Relaxed structures from a DFT study of an O vacancy holding one H in amorphous In-Ga-Zn oxide (In:Ga:Zn = 1:3:6)

They can include metastable forms and reference structures, such as a clean host or a free molecule. Learned potentials proposed many of the starting structures, and made any amorphous part.

A periodic cell (Ga21HIn7O83Zn42, charge +1), relaxed in r2SCAN:
154
Lattice="12.3624 0 0 0 12.3624 0 0 0 12.3624" pbc="T T T"
Zn 10.518 8.271 0.033
H 5.088 1.076 0.2
O 4.198 10.703 0.172
Zn 11.322 3.088 0.295
Ga 6.61 3.767 0.508
In 2.92 8.059 0.535
O 8.684 8.339 0.712
Ga 5.592 9.587 0.768
Zn 10.66 12.173 0.761
Ga 1.183 0.811 0.941
O 7.451 2.159 0.868
O 7.38 5.404 0.881
O 2.512 3.489 1.078
Zn 8.486 10.286 1.095
O 0.073 11.697 1.119
Zn 3.532 5.155 1.164
Zn 6.325 0.524 1.314
Zn 9.968 5.476 1.294
O 6.712 10.971 1.26
O 12.07 5.419 1.434
O 9.945 3.563 1.526
O 2.845 0.593 1.626
O 0.161 2.14 1.732
O 5.18 4.157 1.721
O 11.613 8.626 1.681
O 2.058 9.768 1.743
Ga 3.306 11.175 1.738
Ga 0.399 7.088 1.838
O 4.543 8.483 1.817
O 9.265 0.333 1.977
Ga 8.91 2.196 2.043
Ga 0.276 10.116 2.011
Zn 0.97 4.126 2.139
O 2.386 6.507 2.051
Zn 3.865 2.361 2.185
Ga 6.248 5.493 2.612
Zn 8.506 7.855 2.594
O 5.518 1.322 2.957
O 9.703 6.341 3.079
O 6.79 7.167 3.13
O 8.725 9.781 3.215
O 4.3 11.007 3.275
O 7.39 4.277 3.451
Ga 0.058 2.007 3.617
O 0.418 7.204 3.741
Zn 4.245 9.085 3.661
O 12.197 10.373 3.822
O 8.513 1.987 3.874
Zn 6.637 2.578 4.045
O 0.404 3.773 3.98
Zn 2.381 6.695 3.968
In 9.016 12.298 3.99
O 3.537 2.93 4.071
O 1.276 0.73 4.199
Ga 5.16 12.325 4.222
Ga 8.667 5.299 4.256
O 5.073 5.66 4.264
Zn 10.37 9.561 4.271
O 10.971 1.274 4.443
Zn 11.177 6.458 4.568
Zn 7.313 9.877 4.591
Zn 0.728 8.91 4.678
O 6.939 11.84 4.682
O 2.707 8.489 4.796
Ga 2.706 1.539 5.044
Ga 6.182 7.015 5.044
O 5.674 8.866 4.982
Zn 12.011 11.995 5.044
Ga 3.986 4.402 5.064
Zn 9.803 2.641 5.279
O 10.03 4.586 5.271
O 10.052 11.189 5.35
O 2.547 5.472 5.385
O 7.881 6.396 5.482
O 10.534 8.125 5.529
O 4.088 0.489 5.635
O 6.578 2.205 5.928
In 0.882 4.394 5.952
O 1.814 2.552 6.308
O 12.027 6.019 6.448
Zn 7.101 0.418 6.499
Zn 8.751 7.772 6.476
O 7.841 9.456 6.514
Ga 2.603 8.625 6.65
O 0.786 9.209 6.729
O 4.432 4.164 6.905
O 5.857 7.105 6.993
O 12.218 12.169 6.992
Zn 10.287 5.246 7.101
Zn 9.334 10.602 7.122
O 9.73 2.474 7.18
In 5.75 9.371 7.165
Ga 6.029 3.262 7.283
O 3.663 9.92 7.318
Zn 0.935 1.323 7.527
In 11.497 7.91 7.526
Zn 4.286 6.083 7.561
O 5.934 11.538 7.574
O 8.6 12.331 7.657
O 2.774 7.205 7.769
Zn 4.385 0.339 7.854
Zn 10.429 0.798 7.938
Ga 0.251 10.645 7.931
O 7.368 4.322 8.019
O 9.663 6.941 7.98
O 1.197 4.332 8.164
O 10.903 9.895 8.221
Zn 2.853 3.151 8.291
O 2.683 1.184 8.371
Ga 8.899 3.371 8.531
Zn 1.358 6.173 8.478
O 5.493 2.053 8.575
Zn 6.882 6.168 8.569
O 12.006 1.886 8.86
O 10.253 4.566 9.007
Zn 7.268 11.573 8.98
Zn 12.04 3.755 9.319
O 0.076 7.246 9.323
O 5.449 8.982 9.251
O 5.048 5.895 9.389
In 3.495 9.948 9.429
O 1.401 10.757 9.351
O 8.412 10.101 9.566
O 10.485 12.177 9.738
Zn 9.682 6.315 9.925
O 4.061 11.873 9.904
Zn 2.246 0.215 9.994
O 8.312 2.409 9.978
Ga 6.469 2.125 10.097
Ga 10.168 10.369 10.138
O 3.131 3.637 10.183
O 7.798 6.881 10.156
Zn 7.203 8.803 10.165
Zn 11.914 0.955 10.529
Zn 4.712 7.525 10.54
O 6.821 0.329 10.619
Zn 0.747 8.55 10.638
Ga 4.482 4.72 10.678
O 2.876 8.516 10.799
In 8.915 0.65 11.027
O 11.345 9.317 11.026
O 5.872 3.526 11.189
O 0.097 3.941 11.276
O 1.315 1.151 11.453
Zn 4.994 12.182 11.513
Zn 1.909 3.153 11.558
Zn 12.26 5.816 11.734
O 10.343 6.329 11.802
O 6.111 8.4 11.812
O 10.632 1.428 11.946
O 4.086 6.057 11.919
O 9.424 11.153 11.98
Zn 7.509 6.986 12.155
O 0.949 7.38 12.318

A periodic cell (Ga21HIn7O83Zn42, charge +1), relaxed in HSE06:
154
Lattice="12.3624 0 0 0 12.3624 0 0 0 12.3624" pbc="T T T"
Zn 10.525 8.267 0.037
H 5.095 1.083 0.193
O 4.197 10.713 0.173
Zn 11.315 3.07 0.289
Ga 6.595 3.772 0.515
In 2.906 8.088 0.539
O 8.688 8.335 0.713
Ga 5.583 9.592 0.758
Zn 10.645 12.188 0.768
Ga 1.179 0.803 0.939
O 7.441 2.177 0.893
O 7.359 5.404 0.883
O 2.506 3.502 1.085
Zn 8.472 10.276 1.085
O 0.058 11.703 1.128
Zn 3.522 5.171 1.159
O 6.705 10.97 1.244
Zn 6.33 0.53 1.324
Zn 9.988 5.474 1.308
O 12.081 5.429 1.443
O 9.944 3.561 1.516
O 2.838 0.593 1.621
O 0.164 2.135 1.732
O 5.171 4.168 1.726
O 11.638 8.629 1.67
O 2.055 9.79 1.732
Ga 3.313 11.183 1.737
Ga 0.413 7.095 1.836
O 4.525 8.507 1.809
O 9.263 0.351 1.994
O 2.384 6.536 2.046
Ga 0.278 10.125 2.012
Ga 8.903 2.211 2.05
Zn 0.96 4.118 2.147
Zn 3.861 2.37 2.192
Ga 6.249 5.485 2.619
Zn 8.489 7.851 2.594
O 5.519 1.324 2.964
O 9.697 6.343 3.081
O 6.774 7.16 3.129
O 8.718 9.764 3.22
O 4.304 11.018 3.271
O 7.394 4.281 3.458
Ga 0.063 1.999 3.615
O 0.415 7.213 3.737
Zn 4.252 9.101 3.666
O 12.195 10.37 3.819
O 8.523 1.999 3.882
O 0.4 3.76 3.987
Zn 2.37 6.706 3.97
In 9.013 12.321 3.993
Zn 6.644 2.577 4.055
O 3.544 2.923 4.084
O 1.279 0.733 4.199
Ga 5.16 12.332 4.222
Ga 8.666 5.306 4.257
O 5.083 5.649 4.282
Zn 10.364 9.57 4.269
O 10.977 1.281 4.443
Zn 11.179 6.466 4.57
Zn 7.315 9.888 4.604
Zn 0.733 8.916 4.68
O 6.945 11.851 4.676
O 2.709 8.494 4.796
Ga 2.705 1.539 5.049
Ga 6.183 7.014 5.044
O 5.677 8.863 4.99
Zn 12.01 11.999 5.04
Ga 3.987 4.398 5.069
Zn 9.819 2.655 5.284
O 10.026 4.601 5.272
O 10.039 11.204 5.332
O 2.537 5.451 5.353
O 7.884 6.41 5.471
O 10.544 8.134 5.533
O 4.082 0.483 5.628
O 6.567 2.202 5.935
In 0.889 4.386 5.946
O 1.801 2.545 6.303
O 12.042 6.012 6.449
Zn 7.092 0.411 6.503
Zn 8.756 7.772 6.474
O 7.84 9.454 6.522
Ga 2.604 8.619 6.646
O 0.792 9.205 6.729
O 4.436 4.165 6.905
O 5.874 7.107 6.996
O 12.227 12.158 6.987
Zn 10.301 5.257 7.104
Zn 9.334 10.607 7.11
O 9.726 2.474 7.183
In 5.753 9.361 7.168
Ga 6.023 3.256 7.288
O 3.67 9.893 7.329
Zn 0.933 1.317 7.528
In 11.493 7.919 7.518
Zn 4.308 6.087 7.565
O 5.931 11.525 7.572
O 2.776 7.181 7.728
O 8.599 12.329 7.655
Zn 4.386 0.338 7.865
Zn 10.427 0.799 7.941
Ga 0.256 10.637 7.925
O 7.366 4.307 8.023
O 9.675 6.947 7.977
O 1.187 4.325 8.155
O 10.906 9.897 8.21
Zn 2.837 3.149 8.309
O 2.679 1.186 8.377
Zn 1.347 6.174 8.436
Ga 8.899 3.366 8.532
O 5.505 2.05 8.584
Zn 6.881 6.151 8.583
O 12.002 1.878 8.862
O 10.248 4.562 9
Zn 7.269 11.566 8.972
O 5.452 8.979 9.246
Zn 12.037 3.747 9.319
O 0.088 7.264 9.287
O 1.408 10.748 9.337
O 5.051 5.89 9.396
In 3.504 9.94 9.427
O 8.409 10.102 9.582
O 10.479 12.169 9.738
Zn 9.684 6.308 9.926
O 4.058 11.857 9.898
Zn 2.246 0.197 9.99
O 8.321 2.4 9.976
Ga 6.481 2.128 10.102
Ga 10.164 10.365 10.131
O 3.132 3.639 10.194
O 7.805 6.877 10.159
Zn 7.201 8.791 10.161
Zn 11.909 0.953 10.531
O 6.834 0.334 10.614
Zn 4.711 7.521 10.555
Zn 0.737 8.538 10.631
Ga 4.486 4.715 10.679
O 2.892 8.529 10.809
In 8.92 0.633 11.01
O 11.331 9.309 11.013
O 5.874 3.521 11.193
O 0.097 3.934 11.277
O 1.313 1.138 11.453
Zn 5.003 12.173 11.5
Zn 1.909 3.147 11.566
Zn 12.262 5.805 11.756
O 10.352 6.326 11.805
O 6.111 8.403 11.814
O 10.618 1.423 11.935
O 4.088 6.047 11.912
O 9.421 11.162 11.986
Zn 7.51 6.985 12.159
O 0.959 7.379 12.309

A periodic cell (Ga21In7O84Zn42), relaxed in r2SCAN:
154
Lattice="12.3624 0 0 0 12.3624 0 0 0 12.3624" pbc="T T T"
Zn 10.469 8.305 0.08
O 4.186 10.678 0.133
Zn 11.309 3.097 0.269
Ga 6.643 3.887 0.503
In 2.895 8.085 0.511
Zn 10.711 12.214 0.732
O 8.639 8.424 0.754
Ga 5.582 9.581 0.783
Ga 1.228 0.884 0.941
O 7.409 2.246 0.89
O 7.464 5.484 0.955
Zn 8.439 10.391 1.04
Zn 6.166 0.702 1.121
O 6.648 11.089 1.089
O 0.131 11.742 1.097
O 2.482 3.57 1.162
Zn 3.522 5.225 1.199
Zn 9.885 5.47 1.296
O 12.022 5.451 1.421
O 9.93 3.546 1.506
O 2.884 0.631 1.643
O 0.152 2.17 1.749
O 5.187 4.252 1.71
O 11.605 8.672 1.702
O 2.072 9.798 1.737
Ga 3.318 11.206 1.692
Ga 0.374 7.111 1.819
O 4.542 8.465 1.814
O 9.314 0.364 1.951
Ga 0.293 10.159 2.004
Ga 8.871 2.203 2.052
O 2.352 6.561 2.061
Zn 3.849 2.423 2.189
Zn 0.897 4.173 2.176
Zn 8.485 7.891 2.615
Ga 6.24 5.526 2.659
O 5.489 1.352 2.892
O 9.657 6.345 3.095
O 6.772 7.2 3.179
O 8.695 9.847 3.225
O 4.342 10.992 3.209
O 7.359 4.271 3.47
Ga 0.024 2.014 3.631
Zn 4.213 9.08 3.649
O 0.377 7.165 3.738
O 12.207 10.382 3.815
O 8.481 1.957 3.885
O 0.373 3.777 4.018
Zn 2.336 6.654 3.988
In 9.027 12.262 3.951
Zn 6.609 2.567 4.071
O 3.545 2.938 4.104
O 1.26 0.74 4.176
Ga 5.155 12.336 4.158
Ga 8.631 5.298 4.278
O 5.057 5.667 4.316
Zn 10.371 9.541 4.262
O 10.957 1.28 4.494
Zn 11.151 6.399 4.577
Zn 0.694 8.874 4.642
Zn 7.276 9.893 4.606
O 6.936 11.865 4.643
O 2.692 8.462 4.776
Ga 2.692 1.527 5.043
O 5.633 8.886 4.997
Ga 3.993 4.39 5.12
Ga 6.156 7.037 5.085
Zn 12.037 12.001 5.071
Zn 9.738 2.603 5.337
O 9.979 4.545 5.268
O 10.089 11.181 5.33
O 2.526 5.436 5.414
O 7.84 6.376 5.514
O 10.496 8.081 5.505
O 4.082 0.465 5.579
O 6.541 2.225 5.972
In 0.876 4.332 6.004
O 1.795 2.482 6.35
Zn 7.128 0.436 6.461
O 11.97 5.926 6.466
Zn 8.725 7.761 6.486
O 7.821 9.449 6.5
Ga 2.571 8.62 6.632
O 0.73 9.102 6.656
O 4.426 4.137 6.979
O 5.828 7.127 7.018
O 0.002 12.111 7.017
Zn 10.212 5.136 7.13
Zn 9.34 10.576 7.079
In 5.704 9.397 7.178
O 9.698 2.527 7.262
O 3.609 9.93 7.304
Ga 6.031 3.21 7.415
In 11.463 7.811 7.517
O 5.974 11.547 7.507
Zn 4.266 6.099 7.569
O 8.674 12.341 7.587
Zn 1.108 1.207 7.701
O 2.736 7.196 7.748
Zn 4.446 0.332 7.927
Zn 10.484 0.834 7.945
Ga 0.211 10.521 7.888
O 7.365 4.335 8.044
O 9.619 6.871 7.964
O 1.239 4.335 8.22
O 10.858 9.808 8.152
Zn 2.909 3.245 8.268
O 2.84 1.319 8.522
Zn 1.349 6.188 8.513
Zn 6.85 6.153 8.609
O 5.577 2.006 8.727
Ga 8.821 3.341 8.673
O 12.047 1.874 8.847
Zn 7.34 11.561 8.889
O 10.216 4.531 9.082
Zn 12.023 3.738 9.327
O 5.418 9.054 9.255
O 1.238 10.22 9.342
O 4.988 5.928 9.393
O 12.344 7.123 9.376
In 3.36 10.011 9.428
O 8.442 10.056 9.499
O 10.628 12.113 9.691
O 4.121 11.85 9.829
Zn 9.661 6.318 9.931
O 8.229 2.377 10.106
Zn 7.177 8.829 10.138
Ga 10.176 10.326 10.091
O 7.778 6.907 10.16
O 3.238 3.503 10.301
Ga 6.312 2 10.437
Zn 12.141 0.886 10.498
Zn 3.274 1.177 10.494
Zn 4.692 7.577 10.516
Zn 0.711 8.611 10.531
O 7.015 0.124 10.575
Ga 4.52 4.747 10.723
O 2.931 8.504 10.805
In 9.05 0.631 10.924
O 11.26 9.218 10.991
O 6.077 3.815 11.13
O 0.072 4.028 11.272
Zn 5.316 11.775 11.335
O 1.471 1.285 11.488
Zn 1.859 3.339 11.65
Zn 12.185 5.921 11.676
O 5.042 1.358 11.793
O 10.256 6.36 11.835
O 6.115 8.422 11.807
O 10.78 1.416 11.854
O 4.026 6.083 11.922
O 9.494 11.165 11.962
Zn 7.527 7.029 12.157
O 0.911 7.441 12.302

A periodic cell (Ga21HIn7O83Zn42, net moment 1 μB), relaxed in r2SCAN:
154
Lattice="12.3624 0 0 0 12.3624 0 0 0 12.3624" pbc="T T T"
O 4.18 10.755 0.025
Zn 10.562 8.3 0.081
Zn 11.302 3.032 0.274
Ga 6.654 3.874 0.394
In 2.859 8.241 0.515
Ga 5.56 9.676 0.674
Zn 10.56 12.159 0.722
O 7.307 2.194 0.823
O 8.731 8.41 0.764
O 7.45 5.455 0.934
Ga 1.181 0.671 0.991
O 4.149 0.867 0.983
O 2.483 3.608 1.144
Zn 3.464 5.289 1.145
Zn 8.437 10.349 1.11
O 12.281 11.693 1.228
O 6.657 11.034 1.278
Zn 6.181 0.555 1.441
O 9.873 3.557 1.41
Zn 9.923 5.483 1.37
O 12.036 5.445 1.5
Ga 3.344 11.538 1.531
O 5.176 4.234 1.551
O 0.191 2.109 1.701
O 11.665 8.646 1.73
O 2.104 9.975 1.685
O 4.523 8.591 1.753
O 9.175 0.353 1.948
Ga 0.409 7.101 1.89
Ga 8.821 2.208 1.95
O 2.352 6.653 2.026
Zn 4.069 2.538 2.117
Ga 0.322 10.139 2.088
Zn 0.929 4.138 2.183
Ga 6.204 5.556 2.533
Zn 8.545 7.923 2.636
O 6.778 7.243 3.03
O 5.656 1.457 3.113
O 9.602 6.339 3.181
O 8.811 9.843 3.188
O 4.167 11.298 3.188
Zn 4.104 9.375 3.516
Ga 0.07 1.998 3.594
O 7.22 4.407 3.581
O 8.6 2.104 3.815
O 0.396 7.174 3.809
O 4.821 5.863 3.937
Zn 2.458 6.726 3.936
O 12.244 10.34 3.904
In 9.069 0.032 3.993
O 1.376 0.76 4.041
O 3.534 3.026 4
O 0.297 3.777 3.997
Zn 6.737 2.65 4.163
Ga 5.201 0.048 4.25
Zn 10.397 9.553 4.328
Ga 8.434 5.479 4.418
O 11.009 1.271 4.477
Zn 7.411 9.981 4.534
Zn 11.12 6.436 4.59
O 2.733 8.529 4.708
O 5.679 9.209 4.706
O 6.998 11.928 4.693
Ga 5.898 7.29 4.778
Zn 0.768 8.861 4.784
Ga 2.741 1.612 4.977
Ga 4.022 4.521 4.958
Zn 12.027 11.976 5.029
Zn 9.806 2.722 5.282
O 9.766 4.672 5.393
O 2.532 5.502 5.385
O 10.03 11.206 5.356
O 7.476 6.572 5.558
O 10.404 8.08 5.56
O 4.126 0.61 5.657
O 6.811 2.229 6.02
In 0.901 4.395 5.958
O 1.745 2.519 6.237
O 4.884 7.521 6.391
Zn 7.181 0.416 6.537
O 11.953 5.932 6.458
O 7.779 9.455 6.488
Zn 8.621 7.723 6.587
Ga 2.944 8.361 6.561
O 4.675 4.324 6.698
O 0.835 9.049 6.762
In 5.668 9.524 6.997
O 12.271 12.104 6.958
Zn 9.318 10.54 7.128
O 9.814 2.415 7.188
Zn 10.222 5.218 7.197
O 3.567 9.95 7.23
Ga 6.079 3.281 7.279
Zn 0.916 1.304 7.481
In 11.491 7.862 7.493
O 5.923 11.598 7.541
Zn 4.387 6.089 7.573
O 8.629 12.273 7.71
Zn 4.372 0.419 7.859
Zn 10.477 0.706 7.917
O 2.763 7.143 7.918
Ga 0.316 10.539 7.85
O 9.65 6.94 8.033
O 7.451 4.271 8.073
O 1.191 4.299 8.202
O 10.93 9.858 8.181
O 2.62 1.208 8.401
Zn 2.712 3.101 8.545
Zn 1.322 6.155 8.539
O 5.403 2.14 8.556
Ga 8.925 3.223 8.564
O 12.035 1.838 8.885
Zn 7.235 11.457 8.976
O 10.224 4.492 9.074
O 5.458 8.945 9.1
In 3.46 9.927 9.32
O 1.367 10.724 9.335
Zn 12.019 3.708 9.358
O 5.072 5.936 9.38
O 12.312 7.137 9.368
Zn 6.975 5.441 9.496
O 8.446 9.977 9.465
O 10.505 12.118 9.723
O 4.013 11.852 9.783
Zn 2.189 0.144 9.981
O 8.17 2.315 9.971
Zn 9.82 6.353 9.97
Zn 7.193 8.684 10.02
Ga 10.176 10.306 10.08
Ga 6.266 2.034 10.183
O 3.122 3.671 10.344
O 7.902 6.833 10.345
Zn 11.905 0.89 10.545
Zn 4.689 7.612 10.515
O 6.815 0.151 10.583
Zn 0.719 8.497 10.602
Ga 4.435 4.824 10.729
O 2.849 8.549 10.754
In 8.865 0.571 10.938
O 6.136 3.968 10.97
O 11.347 9.299 11.017
H 5.048 1.743 11.247
O 0.1 3.921 11.309
Zn 4.879 12.338 11.426
O 1.308 1.091 11.496
Zn 1.886 3.1 11.697
Zn 12.265 5.797 11.801
O 6.132 8.464 11.752
O 10.569 1.401 11.899
O 4.07 6.183 11.913
O 10.372 6.352 11.874
O 9.377 11.11 11.937
Zn 7.535 7.108 12.276
O 0.932 7.399 12.312

A periodic cell (Ga21HIn7O83Zn42, net moment 1 μB), relaxed in HSE06:
154
Lattice="12.3624 0 0 0 12.3624 0 0 0 12.3624" pbc="T T T"
O 4.188 10.767 0.019
Zn 10.565 8.304 0.081
Zn 11.292 3.023 0.272
Ga 6.641 3.873 0.402
In 2.844 8.266 0.515
Ga 5.554 9.677 0.66
Zn 10.547 12.172 0.734
O 7.302 2.206 0.845
O 8.732 8.404 0.763
O 7.43 5.453 0.934
Ga 1.163 0.677 0.982
O 4.142 0.87 0.997
Zn 3.458 5.301 1.144
Zn 8.424 10.339 1.106
O 2.476 3.621 1.151
O 12.272 11.703 1.238
O 6.649 11.033 1.262
O 9.868 3.559 1.408
Zn 9.939 5.481 1.379
Zn 6.172 0.561 1.451
O 12.044 5.46 1.507
Ga 3.366 11.54 1.53
O 5.17 4.239 1.558
O 0.19 2.114 1.704
O 4.506 8.611 1.736
O 11.689 8.657 1.719
O 2.102 10.001 1.662
Ga 0.417 7.114 1.888
O 9.176 0.372 1.969
Ga 8.815 2.22 1.961
O 2.35 6.674 2.022
Zn 4.062 2.544 2.123
Ga 0.328 10.153 2.088
Zn 0.92 4.138 2.189
Ga 6.207 5.546 2.541
Zn 8.528 7.915 2.632
O 6.765 7.235 3.027
O 5.659 1.456 3.126
O 9.601 6.34 3.183
O 8.801 9.822 3.192
O 4.177 11.3 3.189
Zn 4.123 9.379 3.517
Ga 0.076 1.997 3.596
O 7.228 4.406 3.587
O 8.609 2.115 3.826
O 0.396 7.191 3.805
Zn 2.44 6.732 3.936
O 12.252 10.339 3.902
In 9.066 0.055 3.998
O 1.378 0.764 4.041
O 3.543 3.018 4.016
O 0.299 3.771 4.003
O 4.835 5.853 3.952
Zn 6.744 2.647 4.173
Ga 5.199 0.053 4.254
Zn 10.399 9.562 4.314
Ga 8.442 5.477 4.415
O 11.014 1.278 4.476
Zn 7.411 9.991 4.543
Zn 11.126 6.448 4.595
O 2.745 8.525 4.71
O 5.686 9.197 4.714
O 7.002 11.936 4.688
Ga 5.909 7.283 4.778
Zn 0.783 8.872 4.796
Ga 2.737 1.612 4.982
Ga 4.024 4.52 4.961
Zn 12.03 11.981 5.024
Zn 9.823 2.734 5.291
O 10.023 11.217 5.33
O 9.775 4.684 5.395
O 2.525 5.484 5.362
O 7.488 6.573 5.547
O 10.413 8.091 5.559
O 4.115 0.602 5.652
O 6.793 2.223 6.028
In 0.907 4.39 5.953
O 1.724 2.513 6.227
O 4.901 7.52 6.395
Zn 7.172 0.411 6.539
O 11.972 5.929 6.462
Ga 2.989 8.339 6.549
O 7.777 9.451 6.496
Zn 8.63 7.722 6.574
O 4.683 4.324 6.695
O 0.819 9.052 6.765
In 5.676 9.519 7.003
O 12.271 12.098 6.954
Zn 9.324 10.544 7.105
O 9.803 2.417 7.195
Zn 10.238 5.23 7.2
O 3.579 9.927 7.233
Ga 6.075 3.277 7.286
Zn 0.909 1.301 7.482
In 11.487 7.875 7.487
O 5.921 11.586 7.538
Zn 4.405 6.085 7.578
O 8.632 12.266 7.699
Ga 0.313 10.535 7.843
Zn 4.372 0.418 7.864
Zn 10.472 0.709 7.921
O 2.766 7.12 7.885
O 9.662 6.949 8.026
O 7.443 4.258 8.086
O 1.181 4.294 8.197
O 10.925 9.865 8.176
O 2.612 1.209 8.403
Zn 1.309 6.158 8.498
O 5.415 2.132 8.563
Zn 2.689 3.096 8.571
Ga 8.92 3.223 8.57
O 12.027 1.834 8.886
Zn 7.246 11.45 8.963
O 10.217 4.491 9.07
O 5.456 8.939 9.094
O 12.323 7.156 9.337
In 3.461 9.918 9.31
O 1.37 10.715 9.321
Zn 12.013 3.704 9.36
O 5.068 5.927 9.389
Zn 6.962 5.422 9.517
O 8.44 9.974 9.486
O 10.489 12.117 9.728
O 4.006 11.836 9.769
Zn 2.184 0.127 9.973
O 8.18 2.305 9.976
Zn 9.815 6.35 9.967
Zn 7.188 8.672 10.018
Ga 10.172 10.303 10.065
Ga 6.281 2.027 10.183
O 7.902 6.822 10.341
O 3.125 3.662 10.357
Zn 11.891 0.893 10.547
Zn 4.683 7.607 10.527
O 6.83 0.149 10.57
Zn 0.707 8.493 10.596
Ga 4.434 4.815 10.732
O 2.863 8.564 10.761
In 8.867 0.558 10.938
O 6.13 3.961 10.98
O 11.333 9.3 11.007
H 5.074 1.739 11.271
O 0.096 3.921 11.313
Zn 4.897 12.32 11.398
O 1.301 1.083 11.492
Zn 1.882 3.099 11.707
Zn 12.263 5.796 11.817
O 6.13 8.46 11.751
O 10.557 1.4 11.896
O 4.064 6.17 11.907
O 10.377 6.356 11.874
O 9.373 11.122 11.953
Zn 7.539 7.103 12.273
O 0.941 7.404 12.305

A periodic cell (Ga21HIn7O83Zn42, charge -1), relaxed in r2SCAN:
154
Lattice="12.3624 0 0 0 12.3624 0 0 0 12.3624" pbc="T T T"
Zn 10.475 8.227 0.021
O 4.104 10.846 0.097
Zn 11.446 2.945 0.381
Ga 6.73 3.869 0.371
In 2.869 7.999 0.499
O 8.651 8.402 0.718
Ga 5.467 9.718 0.674
Zn 10.621 12.147 0.717
O 7.446 2.215 0.788
O 4.52 1.021 0.854
O 7.488 5.463 0.926
Ga 1.273 0.456 1.012
O 12.333 11.465 1.009
Zn 3.575 5.133 1.125
Zn 8.429 10.327 1.064
O 2.516 3.488 1.185
O 6.66 11.01 1.266
Zn 6.371 0.572 1.444
Zn 10.007 5.479 1.414
O 10.008 3.554 1.481
Ga 3.449 11.953 1.49
O 5.276 4.204 1.558
O 12.051 5.542 1.562
O 0.197 1.858 1.679
O 4.46 8.585 1.733
O 11.34 8.557 1.764
O 9.226 0.345 1.939
Ga 0.426 7.272 1.896
Ga 8.929 2.213 1.954
O 1.648 8.974 1.966
Ga 0.137 9.985 2.028
Zn 4.178 2.54 2.127
O 2.333 6.272 2.07
Zn 1.133 4.436 2.272
Ga 6.27 5.572 2.53
Zn 8.614 7.935 2.605
O 6.818 7.274 3.007
O 5.732 1.453 3.124
O 4.177 11.369 3.126
O 9.614 6.342 3.209
O 8.821 9.862 3.18
Ga 0.147 2.016 3.529
Zn 4.057 9.438 3.458
O 7.268 4.42 3.587
O 8.64 2.098 3.805
O 0.411 7.207 3.829
O 4.871 5.882 3.909
Zn 2.457 6.763 3.917
O 12.198 10.38 3.853
In 9.102 0.028 3.985
O 3.606 3.031 4.012
O 0.425 3.78 3.968
Ga 5.239 0.052 4.247
O 1.395 0.787 4.167
Zn 6.79 2.664 4.159
Zn 10.396 9.567 4.339
O 11.062 1.316 4.441
Ga 8.459 5.494 4.449
Zn 7.408 9.979 4.498
Zn 11.144 6.474 4.571
Ga 5.91 7.33 4.741
O 2.768 8.547 4.699
Zn 0.825 8.939 4.694
O 5.657 9.249 4.655
O 7.03 11.929 4.696
Ga 4.062 4.559 4.936
Ga 2.792 1.647 5.018
Zn 12.072 12.024 5.009
Zn 9.858 2.716 5.273
O 9.773 4.659 5.418
O 2.575 5.533 5.388
O 10.058 11.234 5.366
O 7.477 6.596 5.553
O 10.391 8.091 5.566
O 4.175 0.615 5.662
O 6.886 2.247 6.011
In 0.946 4.417 5.955
O 1.859 2.581 6.316
O 11.974 5.938 6.429
O 4.911 7.555 6.367
Zn 7.209 0.427 6.536
O 7.782 9.466 6.465
Zn 8.619 7.73 6.602
Ga 2.933 8.397 6.55
O 4.753 4.378 6.658
O 0.855 9.084 6.709
In 5.673 9.545 6.974
O 12.295 12.124 6.953
Zn 9.328 10.547 7.115
O 9.845 2.404 7.183
Ga 6.124 3.307 7.243
Zn 10.266 5.226 7.202
O 3.576 9.978 7.222
Zn 0.948 1.312 7.48
Zn 4.416 6.123 7.543
In 11.505 7.886 7.457
O 5.95 11.607 7.538
O 8.65 12.278 7.716
Ga 0.332 10.547 7.833
Zn 4.394 0.418 7.861
Zn 10.508 0.704 7.924
O 2.794 7.177 7.911
O 9.665 6.943 8.032
O 7.482 4.29 8.07
O 1.19 4.327 8.228
O 10.943 9.877 8.163
O 2.642 1.186 8.423
O 5.445 2.144 8.491
Ga 8.954 3.23 8.546
Zn 1.355 6.179 8.532
Zn 2.681 3.089 8.561
O 12.066 1.844 8.891
Zn 7.263 11.466 8.973
O 10.251 4.492 9.071
O 5.464 8.941 9.07
O 12.341 7.189 9.295
In 3.456 9.908 9.314
O 1.38 10.705 9.324
Zn 12.041 3.706 9.405
O 5.059 5.931 9.371
Zn 6.975 5.443 9.497
O 8.454 9.973 9.458
O 10.524 12.127 9.729
O 4.049 11.822 9.784
O 8.182 2.322 9.946
Zn 2.22 0.115 10.002
Zn 9.807 6.352 9.961
Zn 7.178 8.711 10.029
Ga 6.284 2.04 10.131
Ga 10.178 10.318 10.089
O 7.878 6.855 10.341
O 3.12 3.649 10.364
Zn 4.689 7.614 10.475
O 6.846 0.157 10.582
Zn 11.935 0.891 10.561
Zn 0.703 8.466 10.612
Ga 4.437 4.805 10.714
O 2.869 8.525 10.762
In 8.888 0.6 10.957
O 6.165 4.01 10.965
O 11.31 9.246 10.998
H 5.025 1.797 11.088
O 0.144 3.867 11.352
Zn 4.942 12.347 11.407
O 1.326 1.027 11.496
Zn 1.919 2.996 11.749
O 6.061 8.499 11.74
O 10.366 6.288 11.844
O 10.584 1.405 11.911
Zn 12.258 5.716 11.884
O 4.07 6.16 11.926
O 9.387 11.12 11.926
Zn 7.452 7.115 12.269
O 0.916 7.32 12.266
